Relaxed structures: amorphous SiO2/HfO2 with an oxide layer of 75% Mo and 25% Ra

Each slab has the added oxide between SiO2 below and HfO2 above. Learned potentials melted, quenched and relaxed it. DFT then relaxed only its middle, for up to 12 steps.

A slab (Hf24Mo6O116Ra2Si24), relaxed in r2SCAN:
172
Lattice="10.5 0 0 0 10.5 0 0 0 31" pbc="T T F"
O 7.79 6.24 5.485
O 4.939 6.402 5.537
O 10.41 6.859 5.476
O 6.233 4.165 5.71
O 9.533 4.225 5.816
O 0.733 9.463 5.847
O 2.525 7.428 5.86
O 2.498 0.951 6.026
Si 6.339 5.727 6.041
O 10.414 1.648 6.132
O 7.831 2.153 6.107
Si 9.263 5.832 6.068
Si 0.988 7.881 6.196
O 5.089 1.95 6.269
Si 1.001 0.464 6.473
Si 9.294 2.764 6.541
Si 6.422 2.822 6.578
Si 3.802 6.824 6.652
Si 3.625 1.691 6.937
O 2.949 3.075 7.424
O 6.349 5.993 7.647
O 4.55 7.909 7.618
O 3.467 5.588 7.686
O 9.305 6.053 7.692
O 0.857 7.606 7.798
O 1.061 4.887 8.035
O 0.977 0.293 8.079
O 7.126 8.416 8.122
O 3.947 0.714 8.171
O 9.174 3.035 8.165
O 6.599 3.22 8.165
Si 2.572 4.368 8.298
Si 0.24 6.236 8.428
Si 5.906 7.375 8.352
O 9.079 9.995 8.811
O 6.504 0.295 8.915
Si 7.905 3.385 9.142
Si 7.565 9.588 9.141
Si 0.044 10.474 9.336
Si 4.95 0.617 9.429
O 3.054 4.068 9.809
O 7.907 4.835 9.926
O 5.601 7.191 9.919
O 0.308 6.442 10.015
O 10.415 1.356 10.118
O 4.652 1.97 10.314
O 0.734 9.368 10.267
O 4.497 9.873 10.348
O 7.893 2.327 10.421
O 0.399 3.968 10.597
O 7.461 8.915 10.645
Si 3.445 2.901 10.88
Si 0.468 2.444 11.148
Si 6.393 7.811 11.179
O 2.071 2.117 11.287
Si 0.333 5.446 11.294
Si 7.935 5.192 11.528
O 2.709 8.531 11.772
Si 1.128 8.932 11.77
Si 4.074 9.402 11.841
O 6.962 6.455 11.914
Si 8.211 2.48 12.039
O 9.414 5.549 12.037
O 3.957 3.661 12.238
O 9.827 2.46 12.306
O 1.66 5.518 12.253
O 0.19 7.728 12.341
O 5.388 8.48 12.272
O 7.496 3.91 12.393
O 3.806 0.151 12.8
O 0.642 10 12.895
O 7.609 1.407 13.065
Mo 3.192 5.069 13.215
O 4.292 6.39 13.322
O 8.168 8.047 13.503
Mo 9.787 8.727 13.791
O 1.548 1.893 14.066
Mo 2.822 0.807 14.328
Hf 6.411 6.976 14.347
O 9.034 10.265 14.54
Si 7.977 1.028 14.626
O 2.754 4.667 14.771
O 5.862 5.133 14.972
O 4.069 1.757 15.139
O 10.387 7.999 15.19
O 6.623 0.613 15.368
O 2.36 9.994 15.363
O 8.802 2.09 15.514
O 5.66 8.181 15.538
O 7.827 6.407 15.651
Mo 6.892 4.977 16.553
Hf 5.428 1.566 16.747
O 0.556 3.234 16.917
O 5.794 3.478 16.924
O 8.375 4.105 17.005
Ra 8.165 9.018 17.144
Ra 3.654 8.421 17.247
Mo 9.612 2.465 17.26
O 10.098 0.763 17.66
O 3.9 0.742 17.771
O 6.312 6.067 17.811
O 6.815 0.974 18.043
O 9.357 2.682 19.106
O 7.947 7.838 19.388
O 2.299 7.401 19.503
O 8.326 5.048 19.629
O 5.111 9.874 19.649
O 1.519 9.98 19.555
Hf 3.305 0.61 19.698
O 2.121 4.889 19.678
O 4.825 7.291 19.686
O 4.917 4.914 19.837
Hf 6.821 6.236 19.913
O 8.589 10.419 19.9
Hf 6.655 0.755 20.007
Hf 10.447 0.888 19.954
O 1.873 2.02 20.038
Mo 3.347 6.089 20.262
O 4.723 1.867 20.408
O 7.082 2.468 20.945
Hf 8.707 3.757 21.03
O 10.275 7.665 21.092
Hf 8.572 8.69 21.125
Hf 1.415 3.63 21.221
Hf 1.463 8.623 21.154
Hf 5.288 3.564 21.267
Hf 5.092 8.645 21.268
O 10.256 2.341 21.358
O 6.793 7.509 21.542
O 3.324 9.942 21.565
O 10.474 10.13 21.642
O 3.345 4.556 21.732
O 10.392 4.835 21.669
O 6.844 4.858 21.69
O 6.719 10.042 21.686
O 3.282 7.186 21.75
O 1.588 3.624 23.33
O 5.086 3.623 23.33
O 8.587 3.623 23.331
O 1.585 8.874 23.331
O 5.087 8.874 23.334
O 8.587 8.874 23.334
O 1.588 0.899 23.526
O 5.09 0.898 23.526
O 8.587 0.898 23.531
O 1.59 6.149 23.523
O 5.087 6.148 23.527
O 8.588 6.147 23.53
Hf 3.338 5.034 23.815
Hf 6.836 5.035 23.815
Hf 10.339 5.035 23.814
Hf 3.337 10.286 23.815
Hf 6.837 10.284 23.82
Hf 10.338 10.284 23.818
Hf 1.589 2.371 24.913
Hf 5.088 2.369 24.914
Hf 8.587 2.37 24.915
Hf 1.589 7.619 24.913
Hf 5.087 7.619 24.916
Hf 8.588 7.619 24.916
O 3.339 1.223 25.34
O 6.837 1.222 25.345
O 10.338 1.222 25.34
O 3.337 3.663 25.287
O 6.833 3.662 25.286
O 10.338 3.661 25.284
O 3.338 6.472 25.342
O 6.836 6.473 25.34
O 10.341 6.47 25.339
O 3.334 8.913 25.285
O 6.837 8.912 25.291
O 10.338 8.909 25.288

A slab (Hf24Mo6O116Ra2Si24), relaxed in r2SCAN:
172
Lattice="10.5 0 0 0 10.5 0 0 0 31" pbc="T T F"
O 7.074 5.351 5.449
O 8.519 3.264 5.52
O 4.987 6.878 5.609
O 9.658 9.838 5.641
O 0.181 1.954 5.789
O 0.359 4.674 5.801
O 10.15 7.222 5.812
O 5.812 2.971 5.888
O 3.707 4.437 5.924
O 2.232 6.563 5.879
O 7.643 7.976 5.89
Si 7.146 3.866 6.118
Si 6.57 6.749 6.1
Si 9.993 3.36 6.212
Si 3.713 6.039 6.272
Si 9.18 8.419 6.317
Si 0.029 0.477 6.44
Si 0.732 6.16 6.381
O 3.584 1.677 6.532
Si 4.358 3.107 6.621
O 1.559 10.446 6.649
Si 2.772 0.63 7.491
O 7.267 3.893 7.742
O 6.54 6.491 7.688
O 9.819 3.483 7.823
O 9.779 0.637 7.885
O 3.912 6.239 7.876
O 9.44 8.628 7.936
O 0.684 6.24 8.011
O 3.672 9.899 8.092
O 4.418 3.445 8.191
O 2.139 1.494 8.719
Si 8.556 4.02 8.697
Si 5.299 6.483 8.7
O 8.817 5.601 9.02
Si 9.726 9.904 8.961
Si 10.338 6.117 9.393
O 5.109 8.096 9.371
Si 4.612 9.704 9.408
O 5.84 0.347 9.462
O 8.002 2.661 9.724
Si 4.732 3.862 9.716
O 0.7 9.949 9.704
O 5.525 5.299 9.759
O 8.521 10.071 9.948
Si 1.953 0.47 10.054
Si 6.724 1.617 10.234
O 0.417 4.839 10.213
O 5.548 2.711 10.501
O 3.368 4.141 10.547
O 10.259 7.392 10.46
O 3.37 10.19 10.46
O 1.487 1.367 11.327
O 7.183 0.775 11.601
Si 8.414 10.185 11.557
Si 0.163 4.676 11.812
Si 9.653 7.411 12.035
O 8.46 8.599 12.01
O 10.183 3.158 12.133
Si 3.173 4.529 12.095
O 9.667 0.472 12.207
O 9.5 5.761 12.204
Si 0.246 1.656 12.323
O 1.644 4.948 12.43
O 4.212 5.747 12.528
O 3.531 3.245 13.022
O 10.434 7.792 13.414
O 0.768 1.575 13.877
Si 4.12 6.377 14.02
O 2.825 7.329 13.951
O 6.025 3.465 14.095
O 2.049 9.796 14.362
O 3.917 1.303 14.598
Mo 4.478 3.31 14.695
O 8.242 6.58 14.676
Mo 2.194 1.06 14.933
O 0.317 5.325 14.878
O 5.25 7.189 14.858
O 3.858 5.05 14.961
Si 2.27 8.329 15.061
Mo 9.549 7.517 15.191
O 8.95 9.111 15.409
O 2.214 3.036 15.461
O 1.056 7.757 15.918
Mo 0.972 4.288 16.078
O 3.425 8.577 16.224
O 4.865 2.929 16.443
O 1.962 0.697 16.613
O 10.144 3.393 16.685
Mo 5.199 7.531 16.778
O 7.209 1.528 16.993
O 6.862 7.763 17.049
O 9.534 6.996 17.088
O 4.495 0.567 17.439
O 1.568 5.366 17.401
O 4.808 6.01 17.382
Mo 5.72 1.807 17.789
Hf 2.928 9.726 17.939
O 0.951 9.367 18.05
Ra 8.547 9.775 18.137
Hf 0.725 7.231 18.156
O 4.735 8.7 18.334
Ra 8.363 4.561 18.533
O 5.857 3.303 18.791
O 2.368 7.997 19.401
O 6.23 0.814 19.483
O 10.33 3.138 19.644
O 0.169 5.812 19.568
O 3.066 2.964 19.71
O 3.037 0.055 19.799
O 6.241 5.687 19.799
O 10.029 8.176 19.81
O 10.146 0.453 19.917
O 3.066 5.524 19.89
Hf 1.418 4.15 20.146
Hf 4.701 4.398 20.16
Hf 5.213 9.561 20.183
O 6.905 8.587 20.331
Hf 1.044 9.581 20.296
O 8.132 2.969 21.014
Hf 9.929 1.882 21.241
Hf 3.075 1.655 21.318
Hf 10.186 6.824 21.315
Hf 6.454 6.888 21.316
Hf 2.938 6.968 21.301
O 4.59 8.091 21.342
Hf 6.7 1.734 21.407
O 4.922 2.876 21.459
O 1.373 2.847 21.66
O 8.329 6.109 21.697
O 1.267 8.13 21.733
O 4.853 0.333 21.774
O 1.428 0.362 21.836
O 1.279 5.546 21.81
O 8.259 0.525 21.866
O 4.743 5.628 21.857
O 3.052 1.591 23.472
O 6.557 1.588 23.472
O 10.055 1.591 23.475
O 3.052 6.842 23.474
O 6.557 6.839 23.469
O 10.058 6.84 23.469
O 3.055 4.313 23.669
O 6.555 4.311 23.662
O 10.056 4.311 23.671
O 3.054 9.564 23.671
O 6.556 9.56 23.665
O 10.054 9.563 23.666
Hf 1.303 0.178 23.958
Hf 4.806 0.176 23.954
Hf 8.305 0.178 23.956
Hf 1.306 5.428 23.958
Hf 4.805 5.427 23.953
Hf 8.306 5.426 23.952
Hf 3.055 2.84 25.058
Hf 6.555 2.841 25.055
Hf 10.055 2.84 25.062
Hf 3.054 8.091 25.059
Hf 6.556 8.089 25.055
Hf 10.054 8.089 25.055
O 1.305 1.546 25.433
O 4.804 1.544 25.427
O 8.306 1.545 25.431
O 1.303 6.795 25.432
O 4.807 6.793 25.428
O 8.306 6.795 25.425
O 1.306 3.988 25.485
O 4.806 3.986 25.48
O 8.301 3.988 25.482
O 1.302 9.238 25.483
O 4.806 9.235 25.482
O 8.304 9.237 25.483

A slab (Hf24Mo6O116Ra2Si24), relaxed in r2SCAN:
172
Lattice="10.5 0 0 0 10.5 0 0 0 31" pbc="T T F"
O 1.726 0.815 5.443
O 8.563 4.352 5.497
O 4.494 1.259 5.642
O 8.873 7.211 5.576
O 9.904 9.843 5.564
O 7.326 1.817 5.767
O 9.898 2.016 5.801
O 2.766 3.223 5.824
O 5.592 3.574 6.048
Si 0.227 0.651 6.105
Si 2.967 1.622 6.135
O 6.58 5.995 6.105
Si 8.563 2.838 6.182
Si 8.208 5.837 6.152
Si 5.797 2.002 6.31
O 1.761 5.754 6.329
Si 9.53 8.482 6.392
Si 2.728 4.519 6.778
Si 5.654 4.928 6.913
O 0.451 7.987 6.946
O 4.114 5.325 7.039
Si 1.43 6.865 7.48
O 8.553 8.902 7.605
O 0.432 0.506 7.721
O 2.876 1.287 7.729
O 8.64 5.703 7.723
O 8.455 3.114 7.796
O 5.712 1.647 7.881
O 2.737 7.598 8.11
O 2.188 3.916 8.193
O 6.353 4.644 8.36
Si 7.969 4.474 8.57
Si 1.719 0.686 8.704
O 0.811 6.047 8.732
O 6.681 10.021 9.023
Si 8.082 9.222 9.102
Si 6.033 0.98 9.281
O 2.11 9.641 9.422
Si 1.909 5.158 9.523
Si 2.836 8.12 9.602
O 7.81 7.845 9.939
O 1.367 1.536 10.022
O 9.133 10.099 9.98
O 4.666 0.82 10.144
O 7.026 1.945 10.135
O 8.522 4.516 10.055
O 2.626 6.535 10.255
O 4.247 8.45 10.314
O 1.612 4.262 10.803
Si 1.382 1.212 11.621
Si 7.708 7.659 11.553
Si 9.246 10.227 11.606
Si 8.553 4.699 11.658
Si 4.497 0.807 11.761
Si 7.166 2.037 11.761
Si 4.724 8.394 11.847
O 0.316 0.006 11.953
O 8.07 6.18 12.032
O 6.169 7.749 12.037
O 2.926 0.994 12.099
O 8.286 0.92 12.164
O 7.631 3.505 12.247
O 8.675 8.81 12.209
O 5.676 1.761 12.343
Si 1.006 4.071 12.309
O 10.016 4.657 12.282
O 4.879 9.885 12.419
O 0.867 2.467 12.476
O 3.59 7.656 12.751
O 4.271 3.797 13.076
O 1.822 4.722 13.522
Si 3.312 7.538 14.32
Mo 3.52 4.256 14.492
O 1.737 7.784 14.718
O 5.663 0.748 14.943
O 3.747 6.12 14.904
O 4.127 8.716 15.11
O 2.291 2.956 15.466
O 4.711 3.877 15.698
O 9.533 7.983 15.721
Mo 5.515 9.784 15.744
O 7.109 8.819 15.767
Mo 0.659 7.803 16.219
O 9.729 1.168 16.384
O 7.8 3.088 16.66
O 8.101 6.148 17.021
O 0.236 3.652 17.157
O 1.013 9.216 17.209
Mo 2.25 2.746 17.27
O 0.747 6.412 17.277
Mo 7.794 7.808 17.258
Mo 9.256 2.522 17.351
O 5.176 10.17 17.367
O 3.83 2.107 17.527
O 1.317 1.352 18.127
O 2.508 4.314 18.119
Ra 5.814 4.468 18.093
O 6.35 7.72 18.15
O 8.989 8.598 18.475
Hf 10.489 10.287 18.732
O 8.956 1.228 18.768
Hf 0.413 4.957 18.915
O 9.077 3.941 19.002
Ra 3.655 0.318 19.528
O 1.358 9.671 19.98
O 1.161 3.475 20.149
O 4.596 5.78 20.129
O 1.688 6.012 20.2
O 9.688 6.178 20.164
O 6.839 2.77 20.342
O 4.106 2.883 20.345
O 6.956 9.694 20.381
O 7.223 6.233 20.521
Hf 7.986 1.063 20.645
Hf 3.143 4.568 20.718
Hf 8.309 7.993 20.707
O 9.523 10.11 20.666
Hf 8.38 4.444 20.901
O 9.278 2.4 21.351
Hf 5.594 6.26 21.836
O 4.665 8.061 21.769
O 4.684 0.825 21.894
Hf 5.472 2.755 21.928
Hf 0.577 6.325 21.886
Hf 0.678 9.601 21.921
Hf 0.566 2.886 21.987
O 9.818 7.983 21.988
Hf 5.75 9.644 22.069
O 9.849 4.669 22.223
O 1.419 1.013 22.295
O 4.461 4.537 22.317
O 6.997 4.418 22.403
O 1.867 4.539 22.428
O 1.787 8.003 22.419
O 7.186 8.018 22.418
O 7.168 0.96 22.46
O 0.644 2.75 24.08
O 5.894 2.75 24.087
O 0.642 6.252 24.082
O 5.891 6.253 24.087
O 0.641 9.75 24.081
O 5.89 9.751 24.087
O 3.173 2.751 24.28
O 8.421 2.752 24.284
O 3.17 6.251 24.281
O 8.419 6.254 24.285
O 3.169 9.751 24.281
O 8.418 9.752 24.284
Hf 2.058 1.001 24.564
Hf 7.308 1.002 24.572
Hf 2.06 4.499 24.565
Hf 7.309 4.502 24.571
Hf 2.057 8.001 24.565
Hf 7.306 8.002 24.574
Hf 4.644 2.75 25.671
Hf 9.896 2.751 25.668
Hf 4.642 6.25 25.671
Hf 9.895 6.252 25.668
Hf 4.641 9.751 25.671
Hf 9.895 9.751 25.668
O 0.69 1.002 26.036
O 5.939 1 26.044
O 0.691 4.499 26.036
O 5.939 4.5 26.041
O 0.69 8.002 26.039
O 5.938 8.001 26.046
O 3.497 1.002 26.094
O 8.749 1.002 26.097
O 3.498 4.501 26.095
O 8.751 4.504 26.096
O 3.497 8.001 26.093
O 8.75 8.003 26.097

A slab (Hf24Mo6O116Ra2Si24), relaxed in r2SCAN:
172
Lattice="10.5 0 0 0 10.5 0 0 0 31" pbc="T T F"
O 9.453 1.031 5.502
O 2.692 1.472 5.514
O 0.976 9.902 5.494
O 3.265 4.152 5.737
O 9.105 8.671 5.701
O 3.424 9.337 5.687
O 4.354 6.725 5.76
O 8.498 3.562 5.883
Si 9.963 10.041 6.013
O 0.69 3.065 6.132
Si 2.359 10.477 6.109
O 5.934 4.643 6.172
O 8.193 6.123 6.227
Si 9.647 2.476 6.297
Si 2.338 2.895 6.264
Si 4.397 5.188 6.375
Si 4.208 8.184 6.507
Si 7.524 4.675 6.612
Si 8.807 7.499 6.834
O 5.645 8.907 6.785
O 9.979 10.101 7.635
O 2.252 0.192 7.741
O 10.143 7.243 7.697
O 2.799 2.696 7.821
O 9.347 2.107 7.86
O 3.961 5.355 7.943
O 3.351 7.867 7.86
O 7.769 8.031 7.941
O 7.481 0.161 7.987
Si 6.704 9.219 7.97
O 7.533 4.379 8.198
Si 9.003 0.622 8.417
Si 2.952 1.328 8.686
Si 3.072 6.487 8.695
O 1.5 6.109 8.829
O 4.458 0.77 8.949
Si 0.355 7.234 9.142
O 5.921 9.186 9.406
Si 7.223 3.899 9.703
O 5.636 3.566 9.839
O 1.252 8.434 9.787
O 9.552 0.67 9.914
O 2.254 1.488 10.134
Si 4.888 10.213 10.13
O 3.398 6.917 10.23
O 9.647 6.996 10.222
O 8.122 2.679 10.265
O 0.305 3.075 10.584
O 3.565 9.463 10.659
Si 9.532 2.05 10.773
O 3.146 3.818 10.831
O 7.597 5.041 10.779
Si 2.551 8.215 10.79
Si 1.876 2.78 11.02
Si 4.743 3.923 11.169
O 5.551 0.489 11.392
Si 8.953 7.651 11.531
O 5.164 5.459 11.595
O 9.078 9.226 11.642
O 7.37 7.307 11.745
Si 6.718 5.831 11.87
O 9.455 1.486 12.281
O 2.008 8.013 12.304
O 5.282 2.949 12.359
O 0.632 10.315 12.545
O 1.775 2.587 12.622
O 9.796 7.002 12.808
Si 9.329 10.39 12.765
O 7.6 0.191 13.022
Mo 6.227 1.343 12.953
O 1.6 5.122 13.311
O 3.314 10.251 13.313
O 6.966 5.375 13.417
Si 1.15 3.563 13.747
Mo 1.812 9.655 13.707
O 10.017 3.612 13.779
O 7.513 2.631 13.943
Mo 0.706 6.616 13.902
O 5.328 0.872 14.264
O 9.466 9.782 14.304
Si 8.938 2.843 14.736
O 1.658 7.9 14.691
Mo 6.686 4.584 15.068
O 1.326 0.057 15.207
O 1.704 3.209 15.174
O 10.392 6.004 15.243
O 5.349 3.607 15.429
O 9.699 1.704 15.592
O 8.31 3.966 15.826
O 6.48 5.911 16.145
Mo 9.76 9.941 16.196
O 10.378 8.375 16.498
Hf 1.153 1.935 16.585
O 3.43 9.072 16.666
O 8.18 9.807 16.816
O 3.14 1.494 16.853
Mo 3.73 10.453 17.601
O 0.249 0.267 17.661
Ra 8.618 6.75 17.652
O 0.666 3.21 17.901
O 5.436 0.191 18.083
Ra 5.728 3.275 18.58
O 2.832 0.016 19.126
O 9.916 5.231 19.627
O 4.602 5.325 19.628
O 7.27 5.392 19.585
O 9.945 8.337 19.615
O 4.716 8.442 19.744
O 7.241 8.439 19.75
O 7.096 1.301 19.756
O 1.943 5.135 19.82
O 1.913 8.313 19.785
Hf 0.736 10.055 19.788
Hf 0.688 3.526 19.853
O 1.25 1.565 20.041
Hf 6.008 10.095 20.054
Hf 5.801 6.772 20.237
Hf 0.665 6.75 20.297
O 4.112 2.955 20.674
O 9.52 3.113 20.897
O 9.598 10.438 20.981
Hf 3.387 4.915 21.202
Hf 8.423 5.001 21.187
Hf 2.935 1.493 21.274
Hf 8.27 1.587 21.307
Hf 3.305 8.52 21.267
Hf 8.602 8.534 21.259
O 4.405 10.463 21.264
O 9.658 6.77 21.634
O 4.42 6.759 21.691
O 1.832 10.111 21.677
O 1.86 3.348 21.755
O 7.188 3.334 21.768
O 1.943 6.774 21.816
O 7.156 6.752 21.779
O 7.165 10.16 21.772
O 3.064 1.511 23.403
O 8.315 1.51 23.405
O 3.064 5.004 23.401
O 8.313 5.007 23.406
O 3.062 8.509 23.399
O 8.311 8.508 23.404
O 0.536 1.513 23.6
O 5.786 1.506 23.593
O 0.534 5.008 23.597
O 5.785 5.002 23.598
O 0.534 8.509 23.599
O 5.784 8.504 23.596
Hf 1.653 3.261 23.888
Hf 6.903 3.255 23.886
Hf 1.648 6.758 23.883
Hf 6.899 6.754 23.887
Hf 1.65 10.261 23.886
Hf 6.901 10.256 23.886
Hf 4.318 1.504 24.987
Hf 9.567 1.51 24.99
Hf 4.315 5.002 24.987
Hf 9.566 5.007 24.99
Hf 4.313 8.504 24.984
Hf 9.563 8.507 24.989
O 0.215 3.261 25.416
O 3.023 3.259 25.363
O 5.465 3.251 25.412
O 8.272 3.258 25.363
O 0.211 6.757 25.412
O 3.019 6.759 25.355
O 5.46 6.752 25.411
O 8.268 6.761 25.362
O 0.211 10.26 25.411
O 3.02 10.256 25.358
O 5.462 10.255 25.408
O 8.269 10.258 25.361

A slab (Hf24Mo6O116Ra2Si24), relaxed in r2SCAN:
172
Lattice="10.5 0 0 0 10.5 0 0 0 31" pbc="T T F"
O 9.097 1.572 5.395
O 8.231 4.339 5.483
O 7.171 6.848 5.485
O 8.261 9.441 5.54
O 0.413 10.182 5.784
Si 9.341 0.075 6.046
O 3.192 10.084 6.136
Si 8.939 3.014 6.187
O 5.529 4.785 6.155
Si 7.1 5.345 6.165
Si 7.196 8.347 6.173
O 5.653 8.899 6.19
O 5.599 0.946 6.369
O 2.897 3.779 6.608
O 10.487 3.394 6.698
Si 4.717 10.113 6.756
Si 1.708 10.411 6.768
O 1.726 1.472 7.206
O 7.702 2.66 7.21
Si 4.393 4.19 7.214
Si 1.526 3.075 7.272
Si 6.295 1.896 7.507
O 9.164 0.213 7.664
O 7.541 5.536 7.725
O 7.702 8.119 7.702
O 5.116 2.912 7.909
O 1.435 9.415 8.024
O 4.138 5.215 8.446
O 4.487 10.1 8.365
O 6.744 0.899 8.699
Si 7.386 6.855 8.669
O 1.603 3.578 8.805
Si 8.28 0.438 8.984
O 5.848 6.997 9.168
Si 1.528 9.352 9.621
Si 5.017 5.714 9.719
O 9.08 1.526 9.873
O 0.645 5.86 9.895
Si 4.269 9.802 9.932
O 8.328 6.729 9.951
O 3.008 8.784 10.022
O 8.102 9.653 9.954
Si 1.101 4.318 10.137
O 1.363 0.35 10.215
O 6.021 4.543 10.267
O 0.45 8.389 10.303
O 5.566 9.226 10.663
O 3.795 0.608 10.799
O 10.315 3.61 10.795
O 4.215 6.257 10.999
O 2.395 4.453 11.093
Si 0.58 6.981 11.073
Si 9.286 2.433 11.186
Si 7.07 9.471 11.178
Si 2.323 0.799 11.469
O 7.847 3.076 11.544
Si 8.276 6.832 11.577
Si 6.766 4.245 11.688
Si 3.005 5.696 11.91
O 1.874 6.841 12.043
O 7.547 8.195 12.033
O 7.026 0.282 12.141
O 1.883 2.253 12.074
O 9.808 6.802 12.052
O 7.466 5.603 12.207
O 9.863 1.651 12.502
O 1.617 0.055 12.808
O 5.706 3.8 12.824
O 4.343 1.268 13.159
Si 0.86 1.501 13.152
O 3.544 5.229 13.36
Mo 5.808 0.534 13.565
Si 4.771 4.391 14
O 5.435 9.48 14.329
O 0.881 2.014 14.685
O 4.255 3.149 14.903
O 6.52 1.3 14.969
O 5.636 5.38 14.97
O 9.04 3.317 15.742
O 0.498 9.899 15.967
O 9.379 7.601 16.102
O 6.524 7.876 16.102
O 4.31 0.682 16.243
Mo 0.076 2.832 16.235
O 3.84 7.423 16.248
Hf 6.109 9.907 16.341
Mo 5.326 6.589 16.367
O 8.068 10.228 16.452
Mo 4.145 2.421 16.627
Mo 9.568 9.215 16.662
O 0.856 4.364 16.809
O 3.735 4.629 16.846
O 2.562 2.433 17.372
O 10.351 1.909 17.675
Ra 2.605 9.412 17.796
O 5.331 2.645 17.889
O 5.662 6.06 17.997
Mo 2.464 4.721 18.105
O 2.018 6.362 18.054
O 5.398 9.544 18.054
O 9.866 8.991 18.414
Ra 9.739 6.091 18.589
O 1.3 3.997 19.52
O 3.692 4.641 19.495
O 9.011 3.855 19.663
O 4.046 0.757 19.806
O 4.022 7.819 19.826
O 1.334 0.748 19.9
O 6.555 0.8 19.949
O 6.598 7.776 19.949
O 1.267 8.097 19.917
O 9.287 0.789 19.977
O 6.282 4.294 20.048
Hf 5.329 2.433 20.154
Hf 10.35 2.476 20.191
Hf 5.263 6.138 20.189
Hf 5.272 9.539 20.181
Hf 0.079 9.679 20.332
O 8.864 6.103 21.112
Hf 7.897 4.267 21.345
Hf 2.697 0.846 21.407
O 3.761 2.698 21.415
Hf 2.447 4.402 21.42
Hf 2.581 7.759 21.403
Hf 7.882 0.773 21.462
Hf 7.792 7.69 21.547
O 8.991 9.318 21.487
O 3.789 5.995 21.585
O 3.736 9.552 21.604
O 9.03 2.542 21.779
O 1.217 2.618 21.828
O 6.495 2.476 21.862
O 1.297 6.015 21.881
O 6.433 6.067 21.929
O 6.475 9.573 21.9
O 1.244 9.639 21.973
O 2.387 0.8 23.558
O 7.639 0.807 23.565
O 2.389 4.304 23.559
O 7.639 4.298 23.565
O 2.389 7.802 23.563
O 7.638 7.802 23.564
O 5.111 0.803 23.754
O 10.36 0.801 23.754
O 5.111 4.301 23.758
O 10.362 4.303 23.756
O 5.112 7.801 23.758
O 10.36 7.802 23.757
Hf 0.976 2.552 24.04
Hf 0.977 6.053 24.046
Hf 6.226 6.051 24.048
Hf 0.976 9.552 24.044
Hf 6.226 9.553 24.045
Hf 6.229 2.552 24.05
Hf 3.64 0.8 25.143
Hf 8.892 0.801 25.148
Hf 3.639 4.3 25.146
Hf 8.892 4.301 25.149
Hf 3.641 7.8 25.147
Hf 8.891 7.801 25.148
O 2.346 2.553 25.513
O 7.597 2.555 25.528
O 2.346 6.052 25.521
O 7.597 6.053 25.52
O 2.346 9.556 25.518
O 7.596 9.555 25.518
O 4.787 2.549 25.572
O 10.04 2.551 25.569
O 4.787 6.05 25.572
O 10.038 6.052 25.572
O 4.787 9.551 25.569
O 10.038 9.552 25.572
